Relaxed structures: amorphous La67Mg23Hf10 oxide

A learned potential made each cell by melting and quenching, and DFT then relaxed it at 0 K.

A cell of the glass, with its volume free (Hf4La28Mg10O60), relaxed in r2SCAN+rVV10:
102
Lattice="11.6422 0 0 0 11.6422 0 0 0 11.6422" pbc="T T T"
O 11.147 0.728 0.039
O 4.248 1.611 0.022
O 10.242 4.057 0.297
O 0.211 6.96 0.326
La 0.999 9.271 0.45
O 1.349 3.323 0.608
O 6.564 8.345 0.602
O 7.991 10.929 0.555
O 9.938 8.64 0.754
La 2.126 1.145 1.049
La 6.197 0.804 1.149
O 6.465 5.229 1.063
Mg 8.222 9.145 1.435
La 8.16 3.846 1.56
Mg 11.557 4.031 1.838
La 4.354 4.232 1.781
La 4.331 8.608 1.761
Hf 10.682 7.049 1.976
O 9.019 6.036 2.244
La 9.923 0.29 2.324
O 6.036 2.718 2.323
O 0.758 11.157 2.312
O 3.977 6.454 2.351
O 4.798 10.936 2.434
O 10.685 2.531 2.848
O 0.257 5.632 2.878
O 2.175 8.668 2.878
O 7.763 0.716 3.06
O 2.829 1.827 3.171
O 11.029 8.552 3.256
O 8.124 9.072 3.359
La 7.175 6.842 3.544
Mg 3.696 0.155 3.779
Hf 0.896 9.798 3.833
La 2.298 6.335 4.032
O 5.366 8.545 4.047
Mg 6.845 2.162 4.107
O 7.311 4.286 4.064
O 3.823 4.5 4.146
La 6.587 10.617 4.325
La 0.747 1.604 4.418
O 10.759 11.449 4.557
O 5.102 1.095 4.84
Mg 3.759 2.717 4.88
O 2.114 11.134 4.926
Mg 5.601 4.637 4.959
La 9.49 4.28 5.12
O 8.855 6.604 5.169
La 9.589 8.901 5.394
O 8.201 2.183 5.607
O 0.433 8.945 5.688
O 5.885 6.326 5.758
O 8.385 10.955 5.931
O 10.884 2.503 5.995
O 3.225 7.392 5.99
Hf 5.062 8.261 6.029
O 2.268 2.217 6.094
O 1.025 5.261 6.164
O 7.14 8.709 6.317
Hf 9.65 0.826 6.364
O 5.027 3.451 6.376
O 4.978 10.253 6.478
Mg 1.031 10.539 6.563
La 3.747 0.596 7.039
La 0.549 7.107 7.343
O 11.265 11.634 7.347
O 8.729 4.489 7.359
La 7.709 6.676 7.424
La 6.938 2.821 7.532
La 3.974 5.595 7.462
O 9.868 7.866 7.617
La 0.858 3.381 7.658
La 6.94 10.624 7.888
O 2.322 10.521 7.978
O 8.534 0.962 8.103
O 5.227 7.641 8.165
O 5.5 1.141 8.523
O 2.625 4.266 8.844
O 2.379 6.992 8.776
O 5.914 4.692 8.88
O 11.485 5.537 9.11
O 2.711 1.377 9.159
La 3.455 8.935 9.301
La 0.773 0.07 9.42
O 11.017 2.435 9.411
O 8.264 9.875 9.629
La 9.602 4.469 9.655
La 4.302 3.097 9.818
O 8.246 6.412 9.876
O 0.198 9.46 9.949
La 9.91 8.176 10.015
O 5.288 10.378 10.076
Mg 4.013 0.196 10.258
La 9.091 0.572 10.38
La 1.838 5.802 10.724
La 6.035 6.319 10.792
Mg 6.854 9.778 10.966
O 2.439 10.952 11.143
O 4.061 4.988 11.196
Mg 11.413 2.642 11.284
O 7.872 2.159 11.394
O 2.971 8.031 11.418

A cell of the glass, with its volume free (Hf4La28Mg9O59), relaxed in r2SCAN+rVV10:
100
Lattice="11.5763 0 0 0 11.5763 0 0 0 11.5763" pbc="T T T"
O 2.265 7.12 0.145
La 9.434 5.598 0.235
O 10.448 7.838 0.235
La 5.554 2.74 0.362
O 5.06 8.529 0.477
La 9.969 1.299 0.677
O 2.664 10.344 0.666
O 7.34 1.194 1.015
O 3.311 4.543 1.042
O 7.548 6.83 1.038
La 5.034 6.309 1.416
O 10.544 10.69 1.416
La 5.017 10.66 1.466
Mg 1.571 5.571 1.622
La 0.715 9.042 1.596
O 3.758 1.451 1.713
O 6.234 4.274 1.896
La 8.518 8.779 1.967
Mg 2.933 3.168 2.365
O 9.825 5.095 2.591
O 1.159 7.132 2.794
O 6.975 10.384 2.757
O 1.156 3.912 2.914
O 10.132 1.688 2.967
Mg 10.822 3.521 3.176
O 3.854 6.445 3.345
La 7.739 1.027 3.377
La 7.608 5.235 3.472
O 10.341 8.618 3.484
O 1.398 10.13 3.634
O 4.259 10.079 3.682
O 7.484 7.705 4.005
La 11.026 11.211 3.972
O 3.378 2.943 4.256
La 11.17 6.528 4.32
La 2.824 8.303 4.337
La 3.395 0.605 4.482
O 5.822 0.744 4.643
O 8.027 3.027 4.712
Mg 1.366 3.074 4.808
La 6.27 9.734 4.832
O 8.847 10.749 4.948
Mg 9.109 8.645 5.075
O 1.009 1.113 5.197
O 11.11 3.939 5.186
O 5.997 5.03 5.203
La 3.788 5.103 5.199
O 8.883 5.726 5.648
O 1.715 6.613 5.749
O 4.852 7.719 5.68
Mg 6.696 6.847 5.867
Hf 9.311 3.761 6.148
La 6.071 2.571 6.206
O 10.646 8.007 6.237
O 7.701 8.648 6.488
O 2.051 3.47 6.632
O 4.068 1.451 6.85
O 9.634 1.784 6.997
O 3.178 9.443 7.087
La 0.312 1.253 7.4
La 8.653 10.801 7.385
O 7.551 3.927 7.484
La 0.719 5.211 7.49
Hf 4.355 7.822 7.63
O 6.726 0.5 7.673
La 0.826 8.773 7.66
O 6.117 6.661 7.836
La 9.138 6.861 7.845
O 11.073 10.76 7.793
O 4.625 4.097 7.866
O 10.2 4.361 7.908
Hf 3.143 2.706 8.208
La 4.7 11.318 8.414
O 2.848 6.932 8.597
O 2.375 0.83 8.8
O 11.343 6.935 8.82
Hf 6.275 4.908 8.942
O 8.755 8.885 9.017
O 5.128 9.02 9.019
La 8.716 2.644 9.142
O 1.408 3.625 9.149
O 8.007 5.855 9.747
O 6.695 3.222 10.008
O 8.99 0.429 10.066
O 0.867 9.117 10.102
O 3.764 2.782 10.2
La 2.946 5.12 10.407
La 6.857 7.981 10.39
La 10.165 9.855 10.436
O 5.202 5.778 10.482
La 3.192 8.826 10.619
O 5.237 0.043 10.731
Mg 0.172 3.535 10.705
Mg 0.412 7.144 10.674
O 9.824 3.377 11.042
Mg 7.254 11.566 10.98
La 2.51 0.925 11.24
O 0.5 1.796 11.499
O 0.434 5.276 11.474
O 7.833 9.78 11.497

A cell of the glass, with its volume free (Hf4La28Mg10O60), relaxed in r2SCAN+rVV10:
102
Lattice="11.7516 0 0 0 11.7516 0 0 0 11.7516" pbc="T T T"
La 0.886 9.961 0.044
La 1.001 4.08 0.137
Mg 10.975 0.825 0.161
O 5.355 4.096 0.207
O 8.261 5.601 0.184
O 3.114 11.721 0.214
O 11.19 5.773 0.304
La 4.756 1.877 0.416
Mg 7.845 0.974 0.532
O 9.352 11.574 0.52
O 6.197 11.682 1.023
O 2.648 2.943 1.361
O 2.325 5.98 1.412
O 5.258 6.509 1.529
La 9.563 4.516 1.743
La 7.323 7.517 1.671
O 8.767 2.131 1.822
O 0.109 11.62 1.881
O 1.781 8.987 2.103
O 5.122 9.274 2.08
Mg 5.505 4.614 2.152
La 0.154 7.045 2.285
La 2.198 0.962 2.491
O 5.664 2.622 2.63
O 0.184 4.469 2.594
O 9.511 6.815 2.669
Mg 2.303 4.335 2.83
O 7.404 4.66 2.839
La 3.596 7.506 2.787
O 7.86 9.773 2.871
Hf 5.992 10.903 2.895
La 9.517 11.502 2.94
Mg 0.751 10.195 3.256
O 4.258 0.22 3.426
Hf 7.555 2.599 3.394
O 4.061 4.906 3.678
O 7.358 0.568 3.831
O 11.307 8.905 3.954
O 2.047 2.675 4.155
O 1.426 6.473 4.347
O 6.706 7.184 4.297
O 9.454 3.166 4.357
La 9.136 8.338 4.628
O 1.492 11.432 4.556
Mg 7.168 5.254 4.68
La 4.516 2.694 4.785
La 11.465 4.506 4.873
O 5.763 10.278 4.929
O 9.4 10.735 5.145
O 6.8 3.243 5.154
O 3.826 8.315 5.201
O 10.574 6.5 5.525
La 3.503 10.842 5.528
Mg 7.466 11.115 5.515
Hf 5.882 8.324 5.651
La 3.229 5.873 5.792
La 0.523 8.19 6.07
La 1.208 1.676 6.269
O 7.868 5.558 6.429
O 1.565 4.122 6.48
O 3.514 1.262 6.57
O 4.715 4.35 6.587
O 7.44 9.175 6.586
La 8.627 2.811 6.699
O 7.833 0.522 7.016
O 10.148 8.462 7.031
O 10.356 4.423 7.264
O 5.365 7.282 7.293
Hf 9.541 6.323 7.37
O 2.217 10.128 7.423
O 10.821 1.212 7.529
O 1.886 6.851 7.51
La 9.705 10.841 7.518
Mg 6.221 5.361 7.592
O 7.003 3.09 8.292
La 0.694 4.924 8.45
La 3.82 3.341 8.501
La 3.398 8.397 8.522
O 1.586 2.106 8.621
O 10.943 6.527 8.843
O 8.135 6.509 8.908
La 6.562 0.661 8.96
La 6.895 8.553 9.068
O 5.066 10.449 9.098
Mg 11.57 1.605 9.335
O 5.269 5.076 9.333
La 2.644 0.014 9.362
O 8.32 10.582 9.403
O 4.391 1.545 9.765
O 2.395 4.691 10.065
La 7.146 4.167 10.389
O 4.913 7.926 10.357
O 2.572 9.434 10.378
O 0.284 11.739 10.38
La 9.751 7.006 10.771
O 6.995 1.892 10.895
O 11.143 2.585 11.042
Mg 9.019 10.041 11.211
La 4.11 5.912 11.255
O 7.717 8.577 11.343
La 4.693 9.942 11.575
O 10.637 8.933 11.662

A cell of the glass, with its volume free (Hf5La28Mg9O61), relaxed in r2SCAN+rVV10:
103
Lattice="11.6032 0 0 0 11.6032 0 0 0 11.6032" pbc="T T T"
La 1.707 5.885 0.224
O 4.079 6.159 0.235
O 9.483 10.847 0.188
O 6.77 6.402 0.397
La 10.87 8.687 0.424
La 2.647 10.091 0.51
O 9.304 4.817 0.643
O 0.724 3.854 0.822
La 7.385 10.301 0.987
Mg 7.992 2.299 1.072
La 11.267 0.476 1.154
O 1.843 7.996 1.155
O 3.762 3.631 1.363
O 1.886 1.237 1.516
O 5.148 8.619 1.569
O 9.848 2.315 1.787
O 11.06 6.827 1.949
O 6.73 3.597 2.009
La 8.391 6.584 1.999
O 7.319 0.693 2.131
La 5.103 1.703 2.306
Mg 2.132 3.223 2.422
O 8.521 8.863 2.355
O 0.783 10.18 2.354
O 3.944 11.096 2.386
La 4.514 5.799 2.741
La 10.905 4.501 2.754
O 2.103 5.412 2.911
Hf 4.441 9.42 3.306
La 1.115 7.765 3.364
O 6.675 6.549 3.612
La 1.858 0.179 3.751
O 3.323 2.185 3.848
La 8.969 1.011 3.897
O 0.771 3.216 3.926
O 3.626 7.613 3.87
O 9.327 5.665 4.138
O 11.108 0.421 4.391
La 7.304 4.259 4.41
O 5.828 9.729 4.615
La 7.851 8.419 4.73
O 6.195 2.055 4.798
O 4.946 4.577 4.79
Mg 1.761 4.79 4.787
O 2.962 9.915 4.754
O 0.407 6.158 5.08
O 9.292 2.788 5.227
O 8.516 10.725 5.326
Hf 4.319 2.722 5.545
O 10.036 8.122 5.584
La 0.264 2.273 6.001
Hf 10.187 6.1 6.004
La 4.306 7.989 6.138
La 6.48 0.072 6.238
O 2.458 3.625 6.207
O 4.247 0.82 6.331
La 10.688 10.283 6.28
O 1.276 0.082 6.513
O 8.108 5.214 6.501
Mg 3.053 10.927 6.454
O 6.504 7.928 6.752
O 11.062 4.406 7.038
O 4.852 3.413 7.445
O 3.606 6.17 7.518
La 8.903 3.306 7.626
La 6.023 5.519 7.697
O 3.501 9.495 7.701
O 7.673 1.407 7.83
O 10.699 1.446 7.983
O 9.993 6.71 8.029
O 0.494 9.246 8.069
Hf 2.94 4.145 8.177
O 9.436 10.033 8.324
O 6.005 10.972 8.439
O 1.836 2.478 8.748
Mg 11.363 5.53 8.795
La 7.359 8.964 8.762
La 2.098 7.752 8.857
La 1.135 11.462 8.942
Mg 10.499 8.379 8.956
Mg 11.595 2.763 9.148
O 1.642 5.312 9.224
La 5.846 1.763 9.284
O 7.113 4.208 9.269
Mg 4.456 10.185 9.379
O 6.185 7.004 9.516
La 9.246 0.435 9.658
O 10.339 4.122 9.715
O 4.025 3.798 9.86
O 3.163 11.55 10.078
O 0.13 7.252 10.242
La 8.621 5.832 10.259
O 3.604 8.602 10.405
O 9.052 8.132 10.494
O 11.306 1.605 10.706
O 6.124 9.542 10.718
O 7.82 1.769 10.784
O 0.633 10.377 10.994
La 2.733 2.203 11.137
Hf 5.294 7.7 11.277
O 5.053 1.753 11.512
La 5.597 4.297 11.507
Mg 10.535 3.377 11.583

A cell of the glass, with its volume free (Hf4La28Mg10O60), relaxed in r2SCAN+rVV10:
102
Lattice="11.6102 0 0 0 11.6102 0 0 0 11.6102" pbc="T T T"
O 10.563 0.384 0.36
O 4.701 2.555 0.392
Mg 0.996 4.058 0.392
O 7.63 2.229 0.482
O 1.082 9.821 0.478
La 10.222 5.969 0.725
O 7.799 6.173 0.688
Mg 4.787 9.578 0.94
O 6.19 11.033 0.964
O 3.383 8.254 1.101
O 4.635 5.562 1.239
O 0.944 5.826 1.209
La 1.258 0.514 1.25
O 8.865 9.567 1.297
Mg 4.973 0.914 1.36
O 10.058 3.604 1.69
O 3.571 11.086 1.696
O 1.371 2.84 1.839
O 6.101 8.419 1.894
Mg 9.962 11.246 2.127
Mg 4.42 7.129 2.411
Hf 7.268 10.071 2.451
La 3.945 3.803 2.586
La 1.877 8.975 2.651
La 8 2.442 2.892
O 6.588 4.218 3.015
La 7.457 6.551 2.986
O 8.319 0.091 3.072
O 10.989 1.105 3.091
O 4.691 1.658 3.12
Hf 11.303 3.054 3.128
O 10.369 6.573 3.106
O 11.257 10.1 3.199
Mg 0.804 6.054 3.252
O 2.642 6.731 3.261
O 1.881 0.298 3.778
Hf 3.924 11.536 3.833
O 5.905 10.789 3.92
O 5.37 6.761 4.135
O 7.882 8.905 4.051
O 0.796 4.314 4.293
O 3.506 9.559 4.263
O 9.752 3.275 4.492
La 10.181 8.525 4.577
Hf 0.056 11.53 4.742
O 4.049 4.077 4.869
Mg 7.759 11.381 4.982
O 8.201 6.064 5.086
O 0.577 7.151 5.202
La 5.674 8.797 5.222
O 7.316 1.69 5.484
La 10.332 5.393 5.53
La 3.12 6.309 5.496
La 6.435 4.548 5.57
O 9.719 11.226 5.676
O 3.753 0.351 5.838
La 2.439 2.674 5.844
O 0.815 10.095 5.924
O 0.264 1.538 5.962
Mg 2.812 10.111 6.256
La 9.414 2.004 6.622
O 6.863 10.446 6.599
O 3.736 8.376 6.663
O 5.245 5.98 6.944
O 9.884 8.027 6.876
O 8.419 4.152 7.13
La 5.693 0.829 7.179
O 2.544 4.746 7.235
La 0.651 8.171 7.611
O 11.141 5.792 7.794
La 8.751 9.758 7.847
O 2.204 2.15 8.045
O 5.392 3.105 8.021
Mg 4.331 4.731 8.14
La 0.697 0.354 8.235
O 2.35 10.348 8.178
O 7.823 1.402 8.548
Mg 7.297 3.303 8.507
La 4.957 7.689 8.586
O 10.796 2.197 8.73
La 0.752 4.084 8.744
La 8.989 6.115 8.679
O 7.351 7.835 8.76
O 11.075 9.933 8.793
O 5.007 0.349 9.449
O 2.355 7.746 9.478
O 4.826 5.643 9.849
La 3.576 2.149 9.976
O 8.064 4.27 9.985
O 8.363 10.221 10.108
La 2.854 9.968 10.319
La 6.999 0.373 10.567
O 1.918 0.617 10.557
O 2.278 4.127 10.557
O 9.743 7.484 10.569
O 5.121 9.021 10.622
O 11.067 4.326 10.79
La 9.694 2.493 10.881
La 10.589 9.729 11.064
La 7.39 8.276 11.153
La 2.952 6.369 11.286
La 6.337 4.422 11.599

A cell of the glass, with its volume free (Hf4La28Mg10O60), relaxed in r2SCAN+rVV10:
102
Lattice="11.6063 0 0 0 11.6063 0 0 0 11.6063" pbc="T T T"
O 6.293 2.226 0.129
La 10.227 4.947 0.289
O 5.358 8.298 0.379
Mg 9.7 9.18 0.38
O 0.189 3.037 0.648
O 7.674 4.675 0.601
O 3.439 6.004 0.75
O 3.085 2.901 0.869
La 5.117 4.028 1.147
Hf 7.973 2.525 1.311
O 11.337 8.811 1.316
O 2.948 11.336 1.284
O 11.343 0.156 1.385
Hf 1.207 10.321 1.417
O 0.331 6.023 1.534
La 6.364 10.753 1.522
O 2.728 8.674 1.72
O 8.318 9.544 1.795
Hf 4.386 7.496 1.997
O 8.146 0.77 2.215
Mg 3.393 1.441 2.205
La 2.065 4.721 2.342
O 9.489 3.459 2.394
O 6.038 6.201 2.39
O 9.309 6.355 2.519
Mg 7.837 5.035 2.619
La 11.408 2.146 2.719
Mg 10.989 7.455 2.698
O 6.748 3.321 2.794
O 5.073 0.561 2.927
O 5.358 9.034 3.057
La 9.742 10.766 3.188
O 3.836 3.449 3.43
O 3.466 6.35 3.502
La 7.656 7.879 3.53
O 0.962 10.179 3.486
La 3.504 10.359 3.796
O 2.145 1.084 3.867
O 0.629 3.863 3.978
O 9.819 8.697 4.068
O 0.322 6.892 4.368
La 6.603 1.581 4.518
La 5.265 5.088 4.615
La 10.212 5.187 4.677
O 7.742 5.456 4.709
Mg 2.228 7.079 4.78
Mg 3.526 2.12 4.93
Mg 0.879 11.518 4.869
O 7.774 11.043 5.013
O 10.596 0.41 5.159
O 3.201 8.67 5.516
O 4.497 0.13 5.649
Mg 1.5 4.141 5.712
O 6.93 8.113 5.686
O 5.184 3.016 5.778
La 11.134 8.513 5.962
O 8.423 2.039 6.14
O 2.235 5.815 6.354
La 5.94 9.921 6.442
O 11.255 3.989 6.548
Hf 8.951 0.122 6.561
O 2.409 2.578 6.552
O 10.015 6.556 6.659
O 1.116 11.084 6.758
O 5.228 5.829 6.931
La 7.573 6.504 7.19
La 0.201 1.834 7.316
O 9.768 9.919 7.401
La 3.143 0.276 7.561
La 3.389 7.575 7.572
O 7.235 11.342 7.772
La 4.54 3.839 7.919
O 0.934 8.04 7.966
La 8.988 3.291 8.088
La 0.295 5.643 8.246
O 9.811 0.984 8.314
O 4.166 9.996 8.353
O 6.75 2.973 8.673
O 6.751 8.041 8.705
La 0.279 10.093 8.945
O 3.968 1.783 9.205
O 1.133 0.754 9.309
O 11.362 3.237 9.25
O 2.615 4.729 9.296
O 8.292 5.191 9.279
La 8.217 9.727 9.322
La 6.111 1.04 9.647
O 3.297 7.615 9.937
La 2.007 2.779 10.432
Mg 7.182 3.91 10.389
O 5.436 4.915 10.424
Mg 3.761 5.823 10.436
O 11.447 6.16 10.373
O 10.1 10.513 10.54
La 10.656 1.205 10.743
La 3.956 9.665 10.726
O 8.826 7.972 10.816
O 6.362 10.69 10.794
La 6.967 6.85 10.913
O 8.851 2.573 11.008
O 1.491 9.763 10.981
La 1.315 7.398 11.541
